Relaxed structures: Fm-3m Ag(110) on Cmcm CaPtO3(110)

3 cells of Ag(110) on 1 of CaPtO3(110), with [1-1-2] along [1-10]; the film is strained by +4.0% and +3.4% in the plane and −2.2% along its normal. The learned potential PET-MAD placed the film on the substrate, for up to three pairs of terminations. DFT then relaxed up to 6 Å on each side of the interface, with the rest of the substrate held and the rest of the film rigid, and the same atoms of each slab alone.

The slab of Cmcm CaPtO3(110) alone (16 Ca, 48 O and 16 Pt atoms), relaxed in r2SCAN+rVV10:
80
Lattice="5.169 0 0 0 7.3569 0 0 0 38.4" pbc="T T F"
O 0.733 0.928 7.069
O 3.147 4.321 7.626
Ca 4.322 2.398 7.738
O 0.853 5.71 8.324
Pt 1.425 0.264 8.688
Pt 1.645 3.95 8.753
O 2.377 2.01 8.862
Ca 4.006 5.598 9.344
O 5.011 3.416 9.817
O 5.018 0.347 9.895
O 2.263 7.033 10.588
O 2.223 3.99 10.658
Ca 3.392 1.832 10.926
O 4.973 5.515 11.454
Pt 0.545 3.674 11.726
Pt 0.584 7.351 11.736
O 1.341 1.837 11.963
Ca 2.92 5.553 12.436
O 4.042 0.347 12.829
O 4.042 3.331 12.829
O 1.294 4.026 13.601
O 1.294 7.009 13.601
Ca 2.44 1.839 13.967
O 3.996 5.518 14.463
Pt 4.775 0 14.712
Pt 4.775 3.679 14.712
O 0.385 1.839 14.96
Ca 1.94 5.518 15.457
O 3.087 0.347 15.822
O 3.087 3.331 15.822
O 0.339 4.026 16.595
O 0.339 7.009 16.595
Ca 1.485 1.839 16.96
O 3.041 5.518 17.457
Pt 3.82 0 17.705
Pt 3.82 3.679 17.705
O 4.599 1.839 17.954
Ca 0.986 5.518 18.45
O 2.132 0.347 18.816
O 2.132 3.331 18.816
O 4.553 4.026 19.588
O 4.553 7.009 19.588
Ca 0.53 1.839 19.954
O 2.086 5.518 20.45
Pt 2.865 0 20.699
Pt 2.865 3.679 20.699
O 3.644 1.839 20.947
Ca 0.03 5.518 21.443
O 1.177 0.347 21.809
O 1.177 3.331 21.809
O 3.598 4.026 22.582
O 3.598 7.009 22.582
Ca 4.744 1.839 22.947
O 1.131 5.518 23.444
Pt 1.91 0 23.692
Pt 1.91 3.679 23.692
O 2.689 1.839 23.941
Ca 4.245 5.518 24.437
O 0.222 0.347 24.802
O 0.222 3.331 24.802
O 2.655 4.018 25.573
O 2.63 7.005 25.566
Ca 3.766 1.806 25.955
O 0.169 5.516 26.439
Pt 0.933 0.002 26.663
Pt 0.975 3.678 26.671
O 1.722 1.836 26.949
Ca 3.294 5.513 27.478
O 4.473 3.364 27.722
O 4.425 0.337 27.798
O 1.672 6.995 28.481
O 1.692 3.951 28.577
Ca 2.727 1.719 29.028
O 4.33 5.346 29.526
Pt 5.079 3.412 29.627
Pt 0.105 7.113 29.697
O 0.713 1.657 30.03
O 3.565 3.013 30.713
Ca 2.396 4.95 30.656
O 0.852 6.465 31.288

The strained slab of Fm-3m Ag(110) alone (24 Ag atoms), relaxed in r2SCAN+rVV10:
24
Lattice="5.169 0 0 0 7.3569 0 0 0 23.04" pbc="T T F"
Ag 3.092 0.358 6.705
Ag 1.369 2.81 6.705
Ag 4.815 5.262 6.705
Ag 0.509 0.357 7.934
Ag 3.955 2.809 7.934
Ag 2.232 5.261 7.934
Ag 3.093 0.357 9.442
Ag 1.37 2.809 9.442
Ag 4.816 5.262 9.442
Ag 0.51 0.357 10.802
Ag 3.956 2.81 10.802
Ag 2.233 5.262 10.802
Ag 3.096 0.356 12.23
Ag 1.373 2.808 12.23
Ag 4.819 5.261 12.23
Ag 0.515 0.351 13.604
Ag 3.961 2.803 13.604
Ag 2.238 5.255 13.604
Ag 3.098 0.353 15.099
Ag 1.375 2.806 15.099
Ag 4.821 5.258 15.099
Ag 0.512 0.353 16.335
Ag 3.958 2.805 16.335
Ag 2.235 5.258 16.335

The interface (24 Ag, 16 Ca, 48 O and 16 Pt atoms), relaxed in r2SCAN+rVV10:
104
Lattice="5.169 0 0 0 7.3569 0 0 0 48" pbc="T T F"
O 3.294 3.848 6.838
O 3.296 7.208 6.838
Ca 4.43 1.849 7.261
O 1.185 5.524 7.554
Pt 1.821 3.723 8.016
Pt 1.823 7.325 8.014
O 2.482 1.846 8.311
Ca 4.245 5.526 8.283
O 5.115 0.323 9.056
O 5.117 3.361 9.056
O 2.249 3.976 9.937
O 2.246 7.058 9.936
Ca 3.471 1.84 10.299
O 4.982 5.518 10.61
Pt 0.562 3.679 10.972
Pt 0.561 7.355 10.972
O 1.331 1.838 11.247
Ca 2.967 5.518 11.668
O 4.042 0.347 12.088
O 4.042 3.331 12.088
O 1.294 4.026 12.86
O 1.294 7.009 12.86
Ca 2.44 1.839 13.226
O 3.996 5.518 13.722
Pt 4.775 0 13.97
Pt 4.775 3.679 13.97
O 0.385 1.839 14.219
Ca 1.94 5.518 14.715
O 3.087 0.347 15.081
O 3.087 3.331 15.081
O 0.339 4.026 15.853
O 0.339 7.009 15.853
Ca 1.485 1.839 16.219
O 3.041 5.518 16.715
Pt 3.82 0 16.964
Pt 3.82 3.679 16.964
O 4.599 1.839 17.212
Ca 0.986 5.518 17.709
O 2.132 0.347 18.074
O 2.132 3.331 18.074
O 4.553 4.026 18.847
O 4.553 7.009 18.847
Ca 0.53 1.839 19.212
O 2.086 5.518 19.709
Pt 2.865 0 19.957
Pt 2.865 3.679 19.957
O 3.644 1.839 20.206
Ca 0.03 5.518 20.702
O 1.177 0.347 21.068
O 1.177 3.331 21.068
O 3.598 4.026 21.84
O 3.598 7.009 21.84
Ca 4.744 1.839 22.206
O 1.131 5.518 22.702
Pt 1.91 0 22.951
Pt 1.91 3.679 22.951
O 2.689 1.839 23.199
Ca 4.245 5.518 23.695
O 0.222 0.347 24.061
O 0.222 3.331 24.061
O 2.642 4.024 24.827
O 2.628 7.002 24.824
Ca 3.749 1.83 25.215
O 0.188 5.512 25.662
Pt 0.931 0.001 25.949
Pt 0.956 3.671 25.936
O 1.703 1.832 26.247
Ca 3.316 5.548 26.627
O 4.387 0.356 26.948
O 4.442 3.345 26.979
O 1.702 3.968 27.809
O 1.647 7.011 27.834
Ca 2.745 1.764 28.3
O 4.472 5.498 28.624
Pt 0.011 3.622 28.958
Pt 0.005 7.333 29.071
O 0.719 1.819 29.481
Ca 2.392 5.473 29.478
O 3.479 3.458 30.002
O 3.457 0.169 30.127
Ag 2.811 1.937 31.476
Ag 4.806 4.55 31.499
Ag 0.976 7.047 31.559
Ag 3.603 6.913 32.743
Ag 0.231 2.096 32.827
Ag 2.054 4.468 32.811
Ag 2.8 2.019 34.222
Ag 4.541 4.513 34.234
Ag 1.068 6.936 34.253
Ag 0.2 2.036 35.63
Ag 1.943 4.471 35.638
Ag 3.653 6.932 35.604
Ag 2.792 2.024 37.036
Ag 4.515 4.476 37.036
Ag 1.069 6.928 37.036
Ag 0.212 2.029 38.41
Ag 1.935 4.481 38.41
Ag 3.658 6.934 38.41
Ag 2.795 2.027 39.905
Ag 4.518 4.479 39.905
Ag 1.071 6.931 39.905
Ag 0.208 2.027 41.14
Ag 1.931 4.479 41.14
Ag 3.654 6.932 41.14

The slab of Cmcm CaPtO3(110) alone (16 Ca, 48 O and 16 Pt atoms), relaxed in r2SCAN+rVV10:
80
Lattice="5.169 0 0 0 7.3569 0 0 0 38.4" pbc="T T F"
O 3.294 3.848 7.579
O 3.296 7.208 7.578
Ca 4.43 1.849 8.001
O 1.185 5.524 8.295
Pt 1.821 3.723 8.756
Pt 1.823 7.325 8.755
Ca 4.245 5.526 9.024
O 2.482 1.846 9.052
O 5.115 0.323 9.797
O 5.117 3.361 9.796
O 2.249 3.976 10.678
O 2.246 7.058 10.677
Ca 3.471 1.84 11.039
O 4.982 5.518 11.35
Pt 0.562 3.679 11.713
Pt 0.561 7.355 11.713
O 1.331 1.838 11.988
Ca 2.967 5.518 12.409
O 4.042 0.347 12.828
O 4.042 3.331 12.828
O 1.294 4.026 13.601
O 1.294 7.009 13.601
Ca 2.44 1.839 13.966
O 3.996 5.518 14.463
Pt 4.775 0 14.711
Pt 4.775 3.679 14.711
O 0.385 1.839 14.96
Ca 1.94 5.518 15.456
O 3.087 0.347 15.822
O 3.087 3.331 15.822
O 0.339 4.026 16.594
O 0.339 7.009 16.594
Ca 1.485 1.839 16.96
O 3.041 5.518 17.456
Pt 3.82 0 17.704
Pt 3.82 3.679 17.704
O 4.599 1.839 17.953
Ca 0.986 5.518 18.449
O 2.132 0.347 18.815
O 2.132 3.331 18.815
O 4.553 4.026 19.587
O 4.553 7.009 19.587
Ca 0.53 1.839 19.953
O 2.086 5.518 20.449
Pt 2.865 0 20.698
Pt 2.865 3.679 20.698
O 3.644 1.839 20.946
Ca 0.03 5.518 21.443
O 1.177 0.347 21.808
O 1.177 3.331 21.808
O 3.598 4.026 22.581
O 3.598 7.009 22.581
Ca 4.744 1.839 22.946
O 1.131 5.518 23.443
Pt 1.91 0 23.691
Pt 1.91 3.679 23.691
O 2.689 1.839 23.94
Ca 4.245 5.518 24.436
O 0.222 0.347 24.802
O 0.222 3.331 24.802
O 2.638 4.011 25.573
O 2.638 7.024 25.572
Ca 3.715 1.839 25.983
O 0.164 5.518 26.414
Pt 0.944 0.001 26.682
Pt 0.944 3.678 26.682
O 1.701 1.839 27.043
Ca 3.195 5.518 27.355
O 4.437 0.301 27.713
O 4.437 3.378 27.713
O 1.584 4.006 28.593
O 1.584 7.029 28.593
Ca 2.454 1.839 29.329
O 4.207 5.518 29.32
Pt 4.889 0.027 29.622
Pt 4.889 3.651 29.622
O 0.369 1.839 30.091
Ca 2.247 5.518 30.363
O 3.4 0.165 30.757
O 3.4 3.514 30.757
